Relaxed surfaces of Pb3TiO6 (R3)

Miller indices refer to the conventional cell with roughly a = 5.8 Å, c = 14.1 Å. A slab's termination, or an adsorbate's site, needn't be the most stable one. Unless it was free, the lattice is the bulk crystal's, which may come from another functional.

A (10-11) slab (18 O, 9 Pb and 3 Ti atoms), relaxed in r2SCAN+rVV10 with the first 10 atoms held:
30
Lattice="5.7586 0 0 -2.8494 5.0042 0 0 0 27.8069" pbc="T T F"
Pb 3.115 1.537 12.072
O 1.605 0.363 12.976
O 4.627 0.346 13.205
Pb 0.059 3.314 13.332
O 3.388 3.017 13.559
Ti -2.632 4.878 14.44
O 0.427 1.545 15.295
O -0.886 4.275 15.387
Pb 3.014 1.596 15.661
O 2.049 4.023 15.735
Pb -2.766 4.878 7.3
O 1.433 3.729 8.274
Pb 2.782 1.708 8.716
O -1.427 3.709 8.694
O 0.258 1.38 8.875
Ti 0.109 3.239 9.582
O 0.442 4.988 10.502
O 1.988 2.606 10.622
Pb -2.806 4.974 10.878
O -0.82 2.409 11.123
Pb 0.306 3.227 16.762
O 1.597 1.733 17.766
O 4.504 2.125 17.894
O 0.654 4.61 18.361
Pb -0.036 0.452 18.839
Ti 2.984 1.832 19.181
O 2.834 3.505 19.794
O 1.654 0.831 20.164
O 4.264 1.034 20.372
Pb 0.251 4.051 20.555

A (10-14) slab (24 O, 12 Pb and 4 Ti atoms), relaxed in r2SCAN+rVV10 with the first 16 atoms held:
40
Lattice="5.7883 0 0 0 8.1649 0 0 0 26.0747" pbc="T T F"
O 0.357 7.995 11.344
O 5.519 3.715 11.424
Ti 0 1.856 11.62
Pb 0 5.926 11.602
Pb 2.894 8.049 11.719
Pb 2.894 4.02 11.795
O 1.55 1.9 12.698
O 4.015 5.987 12.753
O 4.508 1.517 12.966
O 1.416 5.481 13.108
O 3.251 3.891 14.223
O 2.624 7.777 14.303
Pb 2.894 1.823 14.481
Ti 2.894 5.918 14.499
Pb 0 3.946 14.598
Pb 0 8.081 14.674
O 1.321 4.87 7.813
O 3.182 7.274 8.203
Pb 2.842 1.788 8.316
O 3.809 3.917 8.339
Ti 2.796 5.625 8.718
Pb 5.495 7.931 8.909
Pb 5.754 3.916 9.096
O 1.12 2.228 9.714
O 4.786 5.85 9.731
O 4.31 1.413 10.002
O 1.87 5.739 10.287
O 1.015 1.934 15.417
O 4.416 6.03 15.572
O 1.594 5.529 15.812
O 4.225 1.265 15.987
O 5.471 3.692 16.994
O 0.457 8.029 17.001
Ti 0.324 1.828 17.335
Pb 0.131 5.916 17.254
Pb 3.315 0.202 17.848
O 1.911 1.989 18.099
Pb 3.714 3.713 18.538
O 4.806 1.712 18.675
O 4.93 5.749 18.962

A (02-21) slab (30 O, 15 Pb and 5 Ti atoms), relaxed in r2SCAN+rVV10 with the first 20 atoms held:
50
Lattice="5.7883 0 0 -2.8942 9.527 0 0 0 26.607" pbc="T T F"
Ti 2.894 2.374 11.055
O 4.372 0.929 11.246
Pb 2.894 5.956 11.693
O -0.357 5.594 11.802
O 1.773 0.821 11.854
Pb 2.894 9.278 12.285
O 1.28 7.776 12.647
O 3.164 2.981 12.823
Pb 0 3.446 12.943
O -1.55 7.694 13.107
Ti 0 6.698 13.523
O 1.478 5.253 13.713
Pb 2.894 0.753 14.161
O 5.431 0.391 14.27
O -1.121 5.145 14.322
Pb 2.894 4.075 14.753
O 1.28 2.573 15.115
O 0.27 7.305 15.291
Pb 2.894 7.77 15.411
O 4.238 2.491 15.575
Pb 3.016 0.323 7.26
O -1.684 8.823 7.916
Pb 2.84 4.205 8.143
O 0.462 3.728 8.151
O 1.396 8.398 8.266
O -1.522 6.149 8.643
Ti 3.017 7.648 8.737
Pb 0.228 1.719 9.216
O 2.6 1.364 9.264
O 1.872 5.904 9.372
Pb -0.042 5.043 9.712
O 3.972 3.636 10.159
Pb 0.06 8.707 10.43
O 3.193 8.101 10.503
O 1.241 3.26 10.765
Ti 0.02 1.524 16.021
O -1.379 9.498 16.08
Pb 0.053 5.412 16.373
O 2.02 4.787 16.603
O 1.84 9.458 16.88
O 4.286 4.832 17.491
Pb -0.048 8.594 17.482
O 0.453 2.082 17.709
O 1.005 6.779 17.888
Pb 2.696 2.662 18.149
Ti 2.805 5.921 18.156
O -1.977 7.559 18.157
Pb 0.121 0.108 19.044
O 2.385 0.398 19.016
O 2.516 4.84 19.425

A (10-11) slab (30 O, 15 Pb and 5 Ti atoms), relaxed in r2SCAN+rVV10 with the first 20 atoms held:
50
Lattice="5.7586 0 0 -2.8494 5.0042 0 0 0 37.251" pbc="T T F"
Ti -2.632 4.878 14.44
O 0.427 1.545 15.295
O -0.886 4.275 15.387
Pb 3.014 1.596 15.661
O 2.049 4.023 15.735
Pb 0.265 3.193 16.794
O 4.514 2.02 17.698
O 1.778 2.002 17.927
Pb -2.791 4.97 18.054
O 0.538 4.673 18.281
Ti 3.127 1.53 19.162
O 3.336 3.201 20.017
O 4.873 0.928 20.109
Pb 0.164 3.252 20.383
O 2.049 0.675 20.457
Pb -2.584 4.85 21.516
O 1.665 3.676 22.42
O -1.071 3.659 22.65
Pb 2.968 1.622 22.776
O 0.538 1.326 23.003
Pb -2.744 4.882 7.301
O 1.442 3.74 8.268
Pb 2.809 1.706 8.725
O -1.414 3.709 8.697
O 0.268 1.386 8.873
Ti 0.136 3.247 9.569
O 0.445 4.988 10.503
O 1.998 2.605 10.62
Pb -2.778 4.983 10.88
O -0.809 2.405 11.127
Pb 3.134 1.546 12.076
O 1.614 0.362 12.978
O 4.611 0.32 13.232
Pb 0.044 3.322 13.293
O 3.393 2.997 13.594
Ti 0.265 3.201 23.907
O 0.499 4.925 24.659
O 2.071 2.609 24.832
Pb -2.713 4.884 25.016
O -0.739 2.365 25.234
Pb 3.219 1.526 26.221
O 4.524 0.023 27.156
O 1.657 0.359 27.262
O 3.519 2.88 27.823
Pb 0.052 3.736 28.252
Ti 0.152 0.112 28.579
O 0.03 1.79 29.188
O 1.733 4.159 29.591
O -1.405 4.338 29.773
Pb 3.163 2.372 30.016
